Relaxed point defects in CuHg2AlTe4 (I-42m)

Each is one defect in a periodic cell, named by the atoms that it adds and removes. Nearby atoms may have rearranged, and its site needn't be the most stable one. Unless it was free, the lattice is the bulk crystal's, which may come from another functional.

Cu in place of one Hg atom (Al16Cu17Hg31Te64, charge -1), relaxed in r2SCAN+rVV10:
128
Lattice="12.4602 12.4602 0 -12.4602 12.4602 0 0 12.4602 12.6288" pbc="T T T"
Al -3.111 9.299 0.007
Al 3.108 9.29 0.006
Cu -0.001 12.412 -0.001
Cu 6.231 12.408 0.004
Al 9.376 15.521 0.046
Cu -6.238 18.644 0.012
Al -3.117 21.762 -0.001
Al 3.097 21.765 0.006
Cu 0.024 6.127 0.071
Al -9.395 15.557 0.063
Cu -0.034 24.931 0.065
Te -1.517 7.728 1.408
Te 4.714 7.735 1.417
Te -4.664 10.919 1.4
Te 1.563 10.906 1.413
Te 7.813 10.923 1.414
Te -7.746 13.964 1.399
Te -1.498 13.977 1.399
Te 4.737 13.986 1.402
Te -4.664 17.134 1.418
Te 1.573 17.145 1.407
Te 7.818 17.166 1.405
Te -1.488 20.216 1.401
Te 4.732 20.21 1.393
Te 1.588 23.404 1.416
Te 1.422 4.528 1.544
Te 11.077 14.122 1.505
Hg 3.014 6.22 3.072
Hg 6.217 9.408 3.146
Hg 3.125 12.514 3.149
Hg 9.433 12.582 3.091
Hg -3.109 18.76 3.149
Hg -6.24 9.409 3.163
Hg -0.011 9.356 3.154
Hg -3.118 12.521 3.164
Hg -9.392 12.62 3.232
Hg -6.294 15.634 3.155
Hg -0.012 15.637 3.156
Hg 6.27 15.641 3.154
Cu 12.458 15.566 3.15
Hg 9.431 18.655 3.242
Hg 3.131 18.754 3.167
Hg -0.009 21.914 3.153
Te 11.004 16.949 4.766
Te 1.405 26.62 4.802
Te 1.556 7.786 4.904
Te -1.614 10.861 4.905
Te 4.605 10.863 4.919
Te -4.702 14.035 4.903
Te 1.546 14.031 4.906
Te 7.794 14.018 4.895
Te -7.878 17.112 4.91
Te -1.624 17.094 4.917
Te 4.617 17.086 4.909
Te 7.782 20.247 4.886
Te -4.686 20.263 4.912
Te 1.53 20.261 4.9
Te -1.63 23.343 4.914
Te 4.596 23.335 4.905
Cu 9.406 15.567 6.241
Al -0.019 31.059 6.245
Al -0.003 12.419 6.311
Cu -3.122 15.526 6.314
Cu 3.122 15.53 6.316
Al -6.236 18.64 6.307
Al 0.002 18.643 6.317
Al 6.236 18.649 6.305
Cu -9.354 21.755 6.317
Cu -3.105 21.764 6.315
Cu 3.115 21.757 6.31
Cu 9.347 21.752 6.303
Al -6.224 24.883 6.303
Al 0.027 24.912 6.263
Al 6.225 24.87 6.311
Cu 3.06 27.965 6.26
Te 1.614 10.866 7.718
Te -1.541 14.033 7.723
Te 4.698 14.035 7.723
Te -4.613 17.091 7.717
Te 1.62 17.09 7.718
Te 7.87 17.082 7.674
Te 4.684 20.249 7.72
Te 10.926 20.235 7.682
Te -7.773 20.257 7.726
Te -1.534 20.263 7.727
Te -4.605 23.332 7.713
Te 1.621 23.335 7.692
Te 7.855 23.322 7.708
Te -1.542 26.493 7.696
Te 4.667 26.496 7.692
Te 1.62 29.555 7.7
Hg 9.329 18.755 9.447
Hg -0.032 9.408 9.462
Hg -3.123 12.518 9.479
Hg 3.093 12.55 9.474
Hg -6.226 15.609 9.473
Hg 0.01 15.641 9.495
Hg 6.238 15.682 9.47
Hg -9.38 18.747 9.464
Hg -3.116 18.744 9.475
Hg 3.109 18.749 9.493
Hg -6.221 21.877 9.47
Hg 0.042 21.864 9.478
Hg 6.238 21.865 9.47
Hg -3.107 25 9.466
Hg 3.108 24.98 9.463
Hg 0.003 28.096 9.45
Te 1.487 13.981 11.25
Te -1.576 17.153 11.236
Te -4.736 20.213 11.226
Te 7.721 20.201 11.232
Te -7.82 23.375 11.216
Te -1.572 23.369 11.217
Te 4.65 23.37 11.226
Te 10.894 23.395 11.249
Te -4.747 26.444 11.222
Te 1.491 26.441 11.228
Te -1.58 29.6 11.215
Te 4.657 29.605 11.214
Te 1.478 32.673 11.226
Te 4.637 17.135 11.255
Te 1.478 20.181 11.262
Te 7.738 26.44 11.253
Cu -6.245 24.878 12.62
Al -3.122 27.99 12.627
Al 3.115 27.992 12.626
Cu -0.009 31.099 12.625
Cu 6.23 31.105 12.626

One Cu vacancy (Al16Cu15Hg32Te64, charge -1), relaxed in r2SCAN+rVV10:
127
Lattice="12.4602 12.4602 0 -12.4602 12.4602 0 0 12.4602 12.6288" pbc="T T T"
Cu -0.002 6.167 0.001
Al -3.112 9.302 0.004
Cu 0.003 12.42 0.003
Cu 6.251 12.413 0.011
Al 3.123 15.534 0.004
Al 9.355 15.533 0.023
Cu -6.244 18.642 0.012
Cu 0.001 18.658 0.002
Al 3.138 21.748 0.041
Te 11.024 13.938 1.254
Te 1.556 23.407 1.283
Te 1.566 4.674 1.415
Te -1.489 7.75 1.402
Te 4.733 7.762 1.412
Te -4.66 10.916 1.407
Te 1.575 10.915 1.412
Te 7.828 10.921 1.408
Te -7.736 13.976 1.396
Te -1.493 13.985 1.403
Te 4.742 13.981 1.407
Te -4.656 17.144 1.417
Te 1.576 17.144 1.413
Te 7.81 17.15 1.413
Te -1.486 20.234 1.391
Te 4.762 20.183 1.415
Hg -9.394 12.453 3.096
Hg 9.43 12.619 3.084
Hg 12.362 15.575 3.08
Hg 0.065 21.937 3.093
Hg -3.102 6.285 3.17
Hg 3.098 6.291 3.152
Hg -6.245 9.404 3.17
Hg -0.014 9.41 3.165
Hg 6.234 9.443 3.152
Hg -3.104 12.516 3.163
Hg 3.122 12.536 3.168
Hg -6.251 15.613 3.152
Hg 0.002 15.637 3.168
Hg 6.236 15.645 3.17
Hg -3.079 18.771 3.151
Hg 3.124 18.761 3.176
Te 1.551 7.817 4.926
Te -1.616 10.872 4.932
Te 4.597 10.863 4.925
Te -4.674 14.039 4.923
Te 1.536 14.025 4.931
Te 7.782 14.01 4.893
Te -7.852 17.102 4.907
Te -1.628 17.09 4.925
Te 4.603 17.088 4.93
Te 10.854 17.081 4.905
Te -4.688 20.264 4.901
Te 1.524 20.269 4.902
Te 7.781 20.262 4.918
Te -1.616 23.337 4.865
Te 4.601 23.337 4.91
Te 1.535 26.494 4.861
Cu 3.116 15.52 6.333
Al -0.003 18.644 6.32
Al 6.23 18.647 6.315
Al -6.23 18.652 6.315
Cu -3.103 21.783 6.282
Cu 3.111 21.758 6.306
Cu 9.353 21.761 6.328
Al -6.23 24.871 6.314
Al 0.003 24.877 6.273
Al 6.23 24.881 6.315
Cu -3.114 27.981 6.3
Cu 3.098 27.984 6.28
Al 0.004 31.106 6.312
Al -0.002 12.417 6.358
Cu -3.097 15.524 6.352
Cu -9.355 21.784 6.351
Te 4.682 14.01 7.739
Te -4.608 17.104 7.723
Te 1.608 17.081 7.728
Te 7.858 17.09 7.701
Te -7.77 20.263 7.731
Te -1.548 20.275 7.708
Te 4.681 20.259 7.717
Te 10.938 20.27 7.732
Te -4.598 23.325 7.705
Te 1.619 23.333 7.698
Te 7.862 23.342 7.72
Te -1.533 26.484 7.703
Te 4.677 26.499 7.711
Te 1.628 29.553 7.707
Te 1.619 10.881 7.767
Te -1.532 14.032 7.774
Hg -0.057 9.479 9.537
Hg 3.032 12.618 9.547
Hg -6.208 15.618 9.479
Hg 6.228 15.647 9.461
Hg -3.095 18.748 9.481
Hg 3.104 18.74 9.465
Hg -9.382 18.772 9.482
Hg 9.337 18.763 9.458
Hg -6.232 21.904 9.478
Hg 0.016 21.873 9.464
Hg 6.249 21.869 9.459
Hg 9.397 24.919 9.54
Hg -3.12 24.995 9.464
Hg 3.105 24.976 9.47
Hg 0.001 28.099 9.462
Hg 0.101 15.575 9.553
Te -1.562 17.132 11.217
Te 4.659 17.153 11.222
Te -4.734 20.219 11.221
Te 1.485 20.207 11.226
Te 7.695 20.181 11.216
Te -7.825 23.383 11.222
Te -1.569 23.378 11.221
Te 4.664 23.378 11.224
Te -4.742 26.44 11.225
Te 1.494 26.446 11.229
Te 7.735 26.438 11.237
Te -1.57 29.606 11.22
Te 4.659 29.607 11.215
Te 1.487 32.692 11.24
Te 10.909 23.407 11.349
Te 1.438 13.937 11.376
Al 9.324 21.746 12.586
Al 3.112 21.76 12.623
Cu -6.249 24.873 12.621
Al -9.352 27.995 12.606
Al -3.12 27.993 12.625
Cu 6.247 31.101 12.624
